Relaxed structures from a DFT study of CHCHCCHCH adsorbed on Cu(111)

They can include metastable forms and reference structures, such as a clean host or a free molecule. Learned potentials proposed many of the starting structures, and made any amorphous part.

A slab (C5Cu64H4), relaxed in rev-vdW-DF2 with the first 32 atoms held:
73
Lattice="10.2041 0 0 -5.102 8.837 0 0 0 22.5" pbc="T T F"
Cu 1.276 0.736 6
Cu 3.826 0.736 6
Cu 6.378 0.736 6
Cu 8.929 0.736 6
Cu 0 2.946 6
Cu 2.551 2.946 6
Cu 5.102 2.946 6
Cu 7.653 2.946 6
Cu -1.276 5.155 6
Cu 1.275 5.155 6
Cu 3.826 5.155 6
Cu 6.378 5.155 6
Cu -2.551 7.364 6
Cu 0 7.364 6
Cu 2.551 7.364 6
Cu 5.102 7.364 6
Cu 0 0 8.083
Cu 2.551 0 8.083
Cu 5.102 0 8.083
Cu 7.653 0 8.083
Cu -1.276 2.209 8.083
Cu 1.275 2.209 8.083
Cu 3.826 2.209 8.083
Cu 6.378 2.209 8.083
Cu -2.551 4.418 8.083
Cu 0 4.418 8.083
Cu 2.551 4.418 8.083
Cu 5.102 4.418 8.083
Cu -3.827 6.628 8.083
Cu -1.276 6.628 8.083
Cu 1.276 6.628 8.083
Cu 3.826 6.628 8.083
Cu -1.293 3.697 10.128
Cu 1.246 3.695 10.125
Cu 3.793 3.697 10.134
Cu 6.363 3.694 10.128
Cu 5.078 5.896 10.143
Cu -3.845 8.115 10.143
Cu 3.802 8.113 10.137
Cu -0.025 1.464 10.185
Cu 2.54 1.483 10.157
Cu 5.076 1.472 10.198
Cu 7.615 1.483 10.156
Cu -2.577 5.93 10.181
Cu -0.029 5.918 10.151
Cu 2.519 5.931 10.181
Cu -1.301 8.118 10.169
Cu 1.261 8.117 10.168
Cu 8.876 0.75 12.243
Cu -0.041 2.956 12.204
Cu 2.498 3.007 12.188
Cu 5.065 3.033 12.178
Cu 7.63 3.003 12.184
Cu -1.311 5.149 12.2
Cu 1.234 5.148 12.198
Cu 3.79 5.162 12.216
Cu 6.34 5.157 12.212
Cu -0.029 7.313 12.194
Cu 5.069 7.338 12.157
Cu 1.251 0.752 12.25
Cu 3.771 0.859 12.293
Cu 6.347 0.854 12.29
Cu -2.644 7.342 12.291
Cu 2.577 7.339 12.304
C -0.016 8.463 13.773
C -2.521 8.637 13.783
C 2.484 8.663 13.78
C 3.845 0.024 14.365
C 6.322 0.043 14.363
H 1.75 0.14 14.425
H 8.416 0.183 14.415
H 3.892 0.566 15.326
H 6.272 0.597 15.317

A slab (C5Cu64H4), relaxed in rev-vdW-DF2 with the first 32 atoms held:
73
Lattice="10.2041 0 0 -5.102 8.837 0 0 0 22.5" pbc="T T F"
Cu 1.276 0.736 6
Cu 3.826 0.736 6
Cu 6.378 0.736 6
Cu 8.929 0.736 6
Cu 0 2.946 6
Cu 2.551 2.946 6
Cu 5.102 2.946 6
Cu 7.653 2.946 6
Cu -1.276 5.155 6
Cu 1.275 5.155 6
Cu 3.826 5.155 6
Cu 6.378 5.155 6
Cu -2.551 7.364 6
Cu 0 7.364 6
Cu 2.551 7.364 6
Cu 5.102 7.364 6
Cu 0 0 8.083
Cu 2.551 0 8.083
Cu 5.102 0 8.083
Cu 7.653 0 8.083
Cu -1.276 2.209 8.083
Cu 1.275 2.209 8.083
Cu 3.826 2.209 8.083
Cu 6.378 2.209 8.083
Cu -2.551 4.418 8.083
Cu 0 4.418 8.083
Cu 2.551 4.418 8.083
Cu 5.102 4.418 8.083
Cu -3.827 6.628 8.083
Cu -1.276 6.628 8.083
Cu 1.276 6.628 8.083
Cu 3.826 6.628 8.083
Cu 7.623 1.482 10.143
Cu -1.313 3.685 10.138
Cu 1.252 3.695 10.147
Cu 6.348 3.693 10.142
Cu -0.026 5.897 10.146
Cu 5.062 5.896 10.134
Cu -3.821 8.129 10.118
Cu -1.294 8.111 10.147
Cu 3.793 8.104 10.134
Cu -0.003 1.467 10.174
Cu 2.53 1.489 10.152
Cu 5.051 1.47 10.176
Cu 3.8 3.724 10.181
Cu -2.583 5.93 10.175
Cu 2.533 5.909 10.171
Cu 1.279 8.095 10.182
Cu 5.136 7.405 12.063
Cu 6.334 0.741 12.205
Cu 8.879 0.761 12.185
Cu -0.057 2.968 12.204
Cu 2.509 2.978 12.196
Cu 5.057 2.958 12.205
Cu 7.603 2.953 12.216
Cu 1.204 5.144 12.199
Cu 6.336 5.147 12.182
Cu -1.313 5.151 12.203
Cu -0.017 7.359 12.197
Cu 3.765 0.737 12.282
Cu 1.253 0.82 12.316
Cu -2.515 7.357 12.312
Cu 3.752 5.175 12.365
Cu 2.51 7.353 12.363
C -2.713 8.758 13.811
C 3.184 6.316 13.987
C 5.324 7.553 13.957
H 3.163 0.375 14.454
H 2.432 5.865 14.648
C 4.258 6.929 14.647
C -3.781 8.201 14.554
H -3.748 8.269 15.656
H 4.277 6.925 15.752
